Relaxed structures: P-3m1 Ta2C(10-10) on Pnma LaYO3(110)

4 cells of Ta2C(10-10) on 1 of LaYO3(110), with [1-21-3] along [001]; the film is strained by +3.8% and −3.7% in the plane and −0.1% along its normal. The learned potential PET-MAD placed the film on the substrate, for up to three pairs of terminations. DFT then relaxed up to 6 Å on each side of the interface, with the rest of the substrate held and the rest of the film rigid, and the same atoms of each slab alone.

The interface (20 C, 16 La, 48 O, 40 Ta and 16 Y atoms), relaxed in r2SCAN+rVV10:
140
Lattice="5.8676 0 0 0 10.437 0 0 0 48" pbc="T T F"
La 0.001 0.406 7.249
O 0.98 8.805 7.571
O 3.73 0.076 7.655
O 5.114 2.582 7.934
Y 3.115 2.029 8.627
Y 0.057 7.206 8.664
O 1.216 0.8 9.176
La 2.731 9.196 9.407
O 2.197 3.803 9.515
O 4.95 5.612 9.827
O 1.75 7.033 9.888
La 0.004 3.44 9.98
O 5.052 8.65 9.996
O 4.035 1.315 10.413
Y 2.986 5.399 10.878
Y 5.862 0.146 11.043
O 1.8 9.455 11.599
O 0.74 2.078 11.951
La 0.102 7.219 12.005
O 4.045 3.841 12.172
O 1.202 5.166 12.308
La 3.013 1.761 12.494
O 3.699 6.891 12.516
O 4.741 10.002 12.833
Y 0 3.62 13.45
Y 2.934 8.839 13.45
O 1.126 7.676 14.066
O 2.17 0.339 14.389
La 2.841 5.522 14.439
O 4.741 2.061 14.62
O 1.808 3.412 14.749
La 5.774 10.388 14.93
O 5.104 5.134 14.98
O 4.06 8.234 15.303
Y 2.934 1.853 15.919
Y 0 7.071 15.919
O 1.808 5.908 16.536
La 0.093 3.754 16.909
O 0.764 9.008 16.858
O 4.06 0.294 17.09
O 1.126 1.644 17.219
La 3.027 8.621 17.4
O 3.697 3.366 17.45
O 4.741 6.466 17.773
Y 0 0.085 18.389
Y 2.934 5.303 18.389
O 1.126 4.141 19.006
O 2.17 7.24 19.328
La 2.841 1.986 19.378
O 4.741 8.963 19.56
O 1.808 10.313 19.689
O 5.104 1.599 19.92
La 5.774 6.853 19.87
O 4.06 4.698 20.242
Y 0 3.536 20.859
Y 2.934 8.754 20.859
O 1.771 2.363 21.516
O 0.783 5.437 21.83
La 0.068 0.187 21.87
O 4.162 7.202 21.956
O 1.142 8.559 22.176
La 3.069 5.169 22.342
O 3.649 10.283 22.365
O 4.723 2.878 22.681
Y 2.925 1.765 23.278
Y 0.046 6.962 23.409
O 1.136 0.588 24.024
O 4.701 5.334 24.327
O 2.072 6.699 24.325
La 2.851 8.935 24.305
O 2.258 3.522 24.724
O 5.054 8.556 24.695
La 5.756 3.223 24.773
O 4.171 1.054 25.035
Y 3.09 5.404 25.755
Y 5.844 10.248 25.768
O 2.023 9.759 26.542
O 0.514 1.813 26.734
O 4.388 3.821 26.727
La 2.958 1.866 26.838
Ta 2.031 9.508 28.497
Ta 4.737 4.359 28.6
Ta 0.379 1.716 28.706
Ta 3.369 6.924 28.828
C 2.264 1.037 29.324
C 0.75 3.637 29.365
C 5.249 6.28 29.361
C 3.821 8.876 29.37
Ta 4.132 0.373 30.178
Ta 2.671 2.999 30.207
Ta 1.174 5.536 30.209
Ta 5.689 8.213 30.183
Ta 1.216 0.407 31.242
Ta 5.576 3.024 31.284
Ta 4.131 5.651 31.287
Ta 2.694 8.246 31.268
C 1.638 2.381 32.075
C 0.18 4.996 32.091
C 4.613 7.626 32.083
C 3.123 10.22 32.08
Ta 3.503 1.718 32.965
Ta 2.046 4.326 32.967
Ta 0.591 6.939 32.963
Ta 4.98 9.558 32.959
Ta 0.569 1.745 33.91
Ta 4.969 4.354 33.91
Ta 3.502 6.963 33.91
Ta 2.036 9.572 33.91
C 2.426 1.098 34.806
C 0.96 3.707 34.806
C 5.36 6.317 34.806
C 3.893 8.926 34.806
Ta 4.285 0.455 35.702
Ta 2.818 3.064 35.702
Ta 1.351 5.673 35.702
Ta 5.752 8.283 35.702
Ta 1.32 0.468 36.626
Ta 5.721 3.078 36.626
Ta 4.254 5.687 36.626
Ta 2.787 8.296 36.626
C 1.712 2.409 37.518
C 0.245 5.018 37.518
C 4.645 7.628 37.518
C 3.179 10.237 37.518
Ta 3.637 1.786 38.322
Ta 2.17 4.395 38.322
Ta 0.704 7.005 38.322
Ta 5.104 9.614 38.322
Ta 0.694 1.827 39.351
Ta 5.095 4.436 39.351
Ta 3.628 7.045 39.351
Ta 2.161 9.654 39.351
C 2.544 1.132 40.261
C 1.078 3.741 40.261
C 5.478 6.35 40.261
C 4.011 8.96 40.261
Ta 4.438 0.466 40.796
Ta 2.971 3.075 40.796
Ta 1.504 5.684 40.796
Ta 0.037 8.294 40.796

The slab of Pnma LaYO3(110) alone (16 La, 48 O and 16 Y atoms), relaxed in r2SCAN+rVV10:
80
Lattice="5.8676 0 0 0 10.437 0 0 0 33.6" pbc="T T F"
La 0.001 0.406 6.899
O 0.98 8.805 7.221
O 3.73 0.076 7.305
O 5.114 2.582 7.584
Y 3.115 2.029 8.277
Y 0.057 7.206 8.314
O 1.216 0.8 8.826
La 2.731 9.196 9.057
O 2.197 3.803 9.165
O 4.95 5.612 9.477
O 1.75 7.033 9.538
La 0.004 3.44 9.63
O 5.052 8.65 9.646
O 4.035 1.315 10.063
Y 2.986 5.399 10.528
Y 5.862 0.146 10.693
O 1.8 9.455 11.249
O 0.74 2.078 11.601
La 0.102 7.219 11.655
O 4.045 3.841 11.822
O 1.202 5.166 11.958
La 3.013 1.761 12.145
O 3.699 6.891 12.166
O 4.741 10.002 12.483
Y 0 3.62 13.1
Y 2.934 8.839 13.1
O 1.126 7.676 13.716
O 2.17 0.339 14.039
La 2.841 5.522 14.089
O 4.741 2.061 14.27
O 1.808 3.412 14.399
O 5.104 5.134 14.63
La 5.774 10.388 14.58
O 4.06 8.234 14.953
Y 2.934 1.853 15.569
Y 0 7.071 15.569
O 1.808 5.908 16.186
O 0.764 9.008 16.508
La 0.093 3.754 16.559
O 4.06 0.294 16.74
O 1.126 1.644 16.869
La 3.027 8.621 17.05
O 3.697 3.366 17.1
O 4.741 6.466 17.422
Y 0 0.085 18.039
Y 2.934 5.303 18.039
O 1.126 4.141 18.656
La 2.841 1.986 19.028
O 2.17 7.24 18.978
O 4.741 8.963 19.21
O 1.808 10.313 19.338
La 5.774 6.853 19.52
O 5.104 1.599 19.57
O 4.06 4.698 19.892
Y 0 3.536 20.509
Y 2.934 8.754 20.509
O 1.794 2.365 21.111
La 0.077 0.18 21.466
O 0.767 5.47 21.456
O 4.137 7.222 21.668
O 1.119 8.528 21.792
La 3.038 5.163 21.961
O 3.669 10.301 21.997
O 4.73 2.903 22.348
Y 2.922 1.79 22.903
Y 0.058 6.965 23.086
O 1.112 0.631 23.569
O 2.134 3.686 24.015
La 2.945 8.933 23.958
O 4.687 5.331 24.069
O 2.031 6.745 24.106
La 5.665 3.158 24.538
O 5.137 8.546 24.46
O 4.166 1.119 24.747
Y 3.005 5.176 25.299
Y 0.18 10.323 25.344
O 2.177 9.776 26.016
O 0.747 1.833 26.338
O 3.928 3.597 26.396
La 2.913 1.555 26.643

The strained slab of P-3m1 Ta2C(10-10) alone (20 C and 40 Ta atoms), relaxed in r2SCAN+rVV10:
60
Lattice="5.8676 0 0 0 10.437 0 0 0 25.6" pbc="T T F"
Ta 0.286 1.665 6.749
Ta 4.687 4.274 6.749
Ta 3.22 6.883 6.749
Ta 1.753 9.493 6.749
C 2.192 1.005 7.318
C 0.725 3.615 7.318
C 5.126 6.224 7.318
C 3.659 8.833 7.318
Ta 4.036 0.307 8.211
Ta 2.569 2.917 8.211
Ta 1.102 5.526 8.211
Ta 5.503 8.135 8.211
Ta 1.11 0.371 9.259
Ta 5.511 2.98 9.259
Ta 4.044 5.59 9.259
Ta 2.577 8.199 9.259
C 1.564 2.348 10.086
C 0.097 4.958 10.086
C 4.497 7.567 10.086
C 3.031 10.176 10.086
Ta 3.427 1.682 10.966
Ta 1.96 4.291 10.966
Ta 0.493 6.9 10.966
Ta 4.894 9.509 10.966
Ta 0.475 1.698 11.903
Ta 4.876 4.308 11.903
Ta 3.409 6.917 11.903
Ta 1.942 9.526 11.903
C 2.333 1.052 12.8
C 0.866 3.661 12.8
C 5.267 6.27 12.8
C 3.8 8.88 12.8
Ta 4.192 0.409 13.695
Ta 2.725 3.018 13.695
Ta 1.258 5.627 13.695
Ta 5.659 8.236 13.695
Ta 1.227 0.422 14.619
Ta 5.628 3.031 14.619
Ta 4.161 5.641 14.619
Ta 2.694 8.25 14.619
C 1.618 2.363 15.511
C 0.151 4.972 15.511
C 4.552 7.581 15.511
C 3.085 10.191 15.511
Ta 3.544 1.74 16.315
Ta 2.077 4.349 16.315
Ta 0.61 6.958 16.315
Ta 5.011 9.567 16.315
Ta 0.601 1.78 17.344
Ta 5.001 4.39 17.344
Ta 3.534 6.999 17.344
Ta 2.067 9.608 17.344
C 2.451 1.085 18.254
C 0.984 3.695 18.254
C 5.385 6.304 18.254
C 3.918 8.913 18.254
Ta 4.344 0.42 18.79
Ta 2.877 3.029 18.79
Ta 1.411 5.638 18.79
Ta 5.811 8.248 18.79

The interface (20 C, 16 La, 48 O, 40 Ta and 16 Y atoms), relaxed in r2SCAN+rVV10:
140
Lattice="5.8676 0 0 0 10.437 0 0 0 48" pbc="T T F"
La 0.001 0.406 7.143
O 3.73 0.076 7.549
O 0.98 8.805 7.466
O 5.114 2.582 7.828
Y 3.115 2.029 8.521
Y 0.057 7.206 8.558
O 1.216 0.8 9.07
La 2.731 9.196 9.301
O 2.197 3.803 9.409
O 4.95 5.612 9.721
O 1.75 7.033 9.782
La 0.004 3.44 9.874
O 5.052 8.65 9.891
O 4.035 1.315 10.307
Y 2.986 5.399 10.772
Y 5.862 0.146 10.937
O 1.8 9.455 11.493
O 0.74 2.078 11.845
La 0.102 7.219 11.9
O 4.045 3.841 12.066
O 1.202 5.166 12.202
La 3.013 1.761 12.389
O 3.699 6.891 12.411
O 4.741 10.002 12.727
Y 0 3.62 13.344
Y 2.934 8.839 13.344
O 1.126 7.676 13.96
O 2.17 0.339 14.283
La 2.841 5.522 14.333
O 4.741 2.061 14.514
O 1.808 3.412 14.643
La 5.774 10.388 14.824
O 5.104 5.134 14.874
O 4.06 8.234 15.197
Y 2.934 1.853 15.813
Y 0 7.071 15.813
O 1.808 5.908 16.43
La 0.093 3.754 16.803
O 0.764 9.008 16.753
O 4.06 0.294 16.984
O 1.126 1.644 17.113
O 3.697 3.366 17.344
La 3.027 8.621 17.294
O 4.741 6.466 17.667
Y 0 0.085 18.283
Y 2.934 5.303 18.283
O 1.126 4.141 18.9
O 2.17 7.24 19.222
La 2.841 1.986 19.273
O 4.741 8.963 19.454
O 1.808 10.313 19.583
O 5.104 1.599 19.814
La 5.774 6.853 19.764
O 4.06 4.698 20.136
Y 0 3.536 20.753
Y 2.934 8.754 20.753
O 1.755 2.341 21.41
O 0.793 5.436 21.738
La 0.089 0.182 21.807
O 4.173 7.214 21.857
O 1.16 8.566 22.085
O 3.663 10.291 22.228
La 3.088 5.184 22.253
O 4.73 2.915 22.571
Y 2.957 1.76 23.122
Y 0.061 6.964 23.319
O 1.235 0.575 23.98
O 4.69 5.352 24.216
La 2.872 8.954 24.189
O 2.082 6.716 24.262
O 2.301 3.541 24.604
O 5.079 8.588 24.552
La 5.781 3.253 24.653
O 4.271 1.049 24.849
Y 3.089 5.4 25.692
Y 5.851 10.2 25.755
La 2.923 1.881 26.513
O 2.088 9.777 26.486
O 0.545 1.793 26.642
O 4.479 3.852 26.567
Ta 1.971 9.495 28.428
Ta 4.734 4.284 28.462
Ta 0.361 1.703 28.583
Ta 3.281 6.851 28.721
Ta 1.954 4.316 29.442
Ta 0.447 6.941 29.389
Ta 4.891 9.545 29.422
Ta 3.447 1.731 29.571
C 1.526 2.36 30.335
C 0.073 4.976 30.268
C 4.499 7.594 30.333
C 2.99 10.169 30.302
Ta 1.12 0.389 31.201
Ta 5.538 3.043 31.218
Ta 4.088 5.609 31.221
Ta 2.599 8.231 31.205
Ta 4.082 0.375 32.139
Ta 1.159 5.614 32.109
Ta 5.547 8.206 32.112
Ta 2.609 2.995 32.152
C 2.212 1.036 33.015
C 0.751 3.66 33.021
C 5.158 6.263 33.023
C 3.682 8.862 33.021
Ta 0.347 1.693 33.916
Ta 4.747 4.302 33.916
Ta 3.281 6.912 33.916
Ta 1.814 9.521 33.916
Ta 3.33 1.708 34.807
Ta 1.863 4.317 34.807
Ta 0.396 6.926 34.807
Ta 4.797 9.536 34.807
C 1.472 2.354 35.704
C 0.005 4.964 35.704
C 4.406 7.573 35.704
C 2.939 10.182 35.704
Ta 1.07 0.401 36.6
Ta 5.471 3.011 36.6
Ta 4.004 5.62 36.6
Ta 2.537 8.229 36.6
Ta 4.057 0.393 37.457
Ta 2.59 3.002 37.457
Ta 1.123 5.612 37.457
Ta 5.524 8.221 37.457
C 2.177 1.048 38.388
C 0.71 3.658 38.388
C 5.11 6.267 38.388
C 3.643 8.876 38.388
Ta 0.347 1.733 39.349
Ta 4.747 4.342 39.349
Ta 3.281 6.951 39.349
Ta 1.814 9.56 39.349
Ta 3.226 1.657 40.16
Ta 1.759 4.266 40.16
Ta 0.292 6.876 40.16
Ta 4.693 9.485 40.16
C 1.52 2.406 40.904
C 0.053 5.015 40.904
C 4.454 7.625 40.904
C 2.987 10.234 40.904

The strained slab of P-3m1 Ta2C(10-10) alone (20 C and 40 Ta atoms), relaxed in r2SCAN+rVV10:
60
Lattice="5.8676 0 0 0 10.437 0 0 0 25.6" pbc="T T F"
Ta 0.468 1.652 6.654
Ta 4.868 4.261 6.654
Ta 3.402 6.871 6.654
Ta 1.935 9.479 6.654
Ta 3.512 1.708 7.474
Ta 2.045 4.318 7.474
Ta 0.578 6.927 7.474
Ta 4.979 9.536 7.474
C 1.605 2.334 8.322
C 0.138 4.943 8.322
C 4.539 7.552 8.322
C 3.072 10.161 8.322
Ta 1.196 0.372 9.243
Ta 5.597 2.982 9.244
Ta 4.13 5.591 9.243
Ta 2.663 8.2 9.244
Ta 4.137 0.349 10.141
Ta 2.67 2.958 10.141
Ta 1.203 5.567 10.141
Ta 5.604 8.177 10.141
C 2.28 1.012 11.049
C 0.813 3.622 11.049
C 5.213 6.231 11.049
C 3.747 8.84 11.049
Ta 0.41 1.665 11.94
Ta 4.811 4.274 11.94
Ta 3.344 6.883 11.94
Ta 1.877 9.493 11.94
Ta 3.393 1.68 12.831
Ta 1.926 4.289 12.831
Ta 0.459 6.898 12.831
Ta 4.86 9.507 12.831
C 1.535 2.326 13.728
C 0.068 4.936 13.728
C 4.469 7.545 13.728
C 3.002 10.154 13.728
Ta 1.133 0.373 14.624
Ta 5.534 2.982 14.624
Ta 4.067 5.592 14.624
Ta 2.6 8.201 14.624
Ta 4.12 0.365 15.481
Ta 2.654 2.974 15.481
Ta 1.187 5.583 15.481
Ta 5.587 8.193 15.481
C 2.24 1.02 16.412
C 0.773 3.629 16.412
C 5.173 6.239 16.412
C 3.707 8.848 16.412
Ta 0.41 1.704 17.373
Ta 4.811 4.314 17.373
Ta 3.344 6.923 17.373
Ta 1.877 9.532 17.373
Ta 3.289 1.629 18.184
Ta 1.822 4.238 18.184
Ta 0.355 6.847 18.184
Ta 4.756 9.457 18.184
C 1.583 2.378 18.928
C 0.116 4.987 18.928
C 4.517 7.596 18.928
C 3.05 10.206 18.928

The interface (20 C, 16 La, 48 O, 40 Ta and 16 Y atoms), relaxed in r2SCAN+rVV10:
140
Lattice="5.8676 0 0 0 10.437 0 0 0 46.08" pbc="T T F"
La 0.001 0.406 6.571
O 0.98 8.805 6.894
O 3.73 0.076 6.977
O 5.114 2.582 7.256
Y 3.115 2.029 7.949
Y 0.057 7.206 7.986
O 1.216 0.8 8.498
La 2.731 9.196 8.729
O 2.197 3.803 8.837
O 4.95 5.612 9.149
O 1.75 7.033 9.21
La 0.004 3.44 9.302
O 5.052 8.65 9.318
O 4.035 1.315 9.735
Y 2.986 5.399 10.2
Y 5.862 0.146 10.365
O 1.8 9.455 10.921
O 0.74 2.078 11.273
La 0.102 7.219 11.327
O 4.045 3.841 11.494
O 1.202 5.166 11.63
La 3.013 1.761 11.816
O 3.699 6.891 11.838
O 4.741 10.002 12.155
Y 0 3.62 12.771
Y 2.934 8.839 12.771
O 1.126 7.676 13.388
O 2.17 0.339 13.71
La 2.841 5.522 13.761
O 4.741 2.061 13.942
O 1.808 3.412 14.071
O 5.104 5.134 14.302
La 5.774 10.388 14.252
O 4.06 8.234 14.624
Y 2.934 1.853 15.241
Y 0 7.071 15.241
O 1.808 5.908 15.858
La 0.093 3.754 16.23
O 0.764 9.008 16.18
O 4.06 0.294 16.412
O 1.126 1.644 16.541
La 3.027 8.621 16.722
O 3.697 3.366 16.772
O 4.741 6.466 17.094
Y 0 0.085 17.711
Y 2.934 5.303 17.711
O 1.126 4.141 18.328
La 2.841 1.986 18.7
O 2.17 7.24 18.65
O 4.741 8.963 18.881
O 1.808 10.313 19.011
O 5.104 1.599 19.242
La 5.774 6.853 19.192
O 4.06 4.698 19.564
Y 0 3.536 20.181
Y 2.934 8.754 20.181
O 1.739 2.322 20.821
La 0.101 0.188 21.237
O 0.787 5.422 21.209
O 4.172 7.222 21.296
O 1.178 8.568 21.526
O 3.673 10.296 21.649
La 3.089 5.194 21.742
O 4.709 2.973 21.994
Y 2.957 1.769 22.533
Y 0.063 6.989 22.756
O 1.227 0.607 23.382
La 2.852 8.961 23.598
O 4.684 5.42 23.703
O 2.068 6.708 23.737
La 5.777 3.396 24.013
O 2.33 3.558 23.976
O 5.075 8.625 23.961
O 4.206 1.101 24.301
Y 5.786 10.217 25.195
Y 3.103 5.512 25.297
O 0.475 1.922 25.912
La 2.811 2.005 25.864
O 2.03 9.757 25.86
O 4.509 3.91 26.096
C 0.166 1.78 27.25
C 1.546 4.556 27.15
C 3.019 7.117 27.172
C 4.586 9.795 27.27
Ta 2.673 9.116 27.562
Ta 5.565 3.86 27.747
Ta 1.311 6.407 28.076
Ta 4.278 1.152 28.289
Ta 2.674 3.852 28.839
Ta 4.2 6.503 28.792
Ta 5.656 9.016 28.849
Ta 1.344 1.249 28.986
C 0.895 3.19 29.811
C 2.399 5.776 29.795
C 3.873 8.363 29.814
C 5.394 0.501 29.889
Ta 4.93 2.536 30.736
Ta 0.516 5.111 30.707
Ta 2.023 7.732 30.692
Ta 3.484 10.273 30.732
Ta 2.032 2.523 31.633
Ta 3.478 5.134 31.585
Ta 4.977 7.711 31.633
Ta 0.565 10.335 31.638
C 0.16 1.853 32.516
C 1.627 4.463 32.516
C 3.094 7.072 32.516
C 4.561 9.681 32.516
Ta 4.169 1.21 33.412
Ta 5.636 3.819 33.412
Ta 1.235 6.429 33.412
Ta 2.702 9.038 33.412
Ta 1.284 1.195 34.303
Ta 2.751 3.804 34.303
Ta 4.218 6.414 34.303
Ta 5.685 9.023 34.303
C 5.279 0.544 35.2
C 0.878 3.153 35.2
C 2.345 5.762 35.2
C 3.812 8.372 35.2
Ta 4.883 2.493 36.071
Ta 0.482 5.102 36.071
Ta 1.949 7.711 36.071
Ta 3.416 10.32 36.071
Ta 1.971 2.527 37.011
Ta 3.438 5.136 37.011
Ta 4.905 7.745 37.011
Ta 0.504 10.354 37.011
C 0.085 1.878 37.887
C 1.552 4.487 37.887
C 3.019 7.096 37.887
C 4.486 9.705 37.887
Ta 4.064 1.231 38.744
Ta 5.531 3.84 38.744
Ta 1.131 6.449 38.744
Ta 2.597 9.058 38.744
Ta 1.218 1.199 39.567
Ta 2.685 3.808 39.567
Ta 4.152 6.417 39.567
Ta 5.619 9.026 39.567

The strained slab of P-3m1 Ta2C(10-10) alone (20 C and 40 Ta atoms), relaxed in r2SCAN+rVV10:
60
Lattice="5.8676 0 0 0 10.437 0 0 0 25.6" pbc="T T F"
C 0.174 1.929 6.645
C 1.641 4.538 6.645
C 3.108 7.148 6.645
C 4.575 9.757 6.645
Ta 4.317 1.188 7.38
Ta 5.784 3.797 7.38
Ta 1.383 6.407 7.38
Ta 2.85 9.016 7.38
Ta 1.308 1.266 8.209
Ta 2.775 3.875 8.208
Ta 4.242 6.484 8.208
Ta 5.709 9.093 8.208
C 5.363 0.576 9.174
C 0.962 3.185 9.174
C 2.429 5.794 9.174
C 3.896 8.404 9.174
Ta 4.945 2.533 10.081
Ta 0.544 5.143 10.081
Ta 2.011 7.752 10.081
Ta 3.478 10.361 10.081
Ta 2.038 2.546 10.972
Ta 3.505 5.156 10.972
Ta 4.972 7.765 10.972
Ta 0.571 10.374 10.972
C 0.17 1.889 11.875
C 1.637 4.498 11.875
C 3.104 7.107 11.875
C 4.571 9.716 11.875
Ta 4.179 1.245 12.771
Ta 5.646 3.855 12.771
Ta 1.246 6.464 12.771
Ta 2.713 9.073 12.771
Ta 1.295 1.23 13.661
Ta 2.762 3.84 13.661
Ta 4.229 6.449 13.661
Ta 5.695 9.058 13.661
C 5.289 0.579 14.558
C 0.889 3.188 14.558
C 2.356 5.798 14.558
C 3.822 8.407 14.558
Ta 4.893 2.528 15.429
Ta 0.492 5.137 15.429
Ta 1.959 7.746 15.429
Ta 3.426 10.356 15.429
Ta 1.981 2.562 16.369
Ta 3.448 5.171 16.369
Ta 4.915 7.78 16.369
Ta 0.514 10.39 16.369
C 0.095 1.913 17.245
C 1.562 4.522 17.245
C 3.029 7.132 17.245
C 4.496 9.741 17.245
Ta 4.075 1.266 18.103
Ta 5.542 3.875 18.103
Ta 1.141 6.484 18.103
Ta 2.608 9.094 18.103
Ta 1.228 1.234 18.926
Ta 2.695 3.843 18.926
Ta 4.162 6.452 18.926
Ta 5.629 9.062 18.926
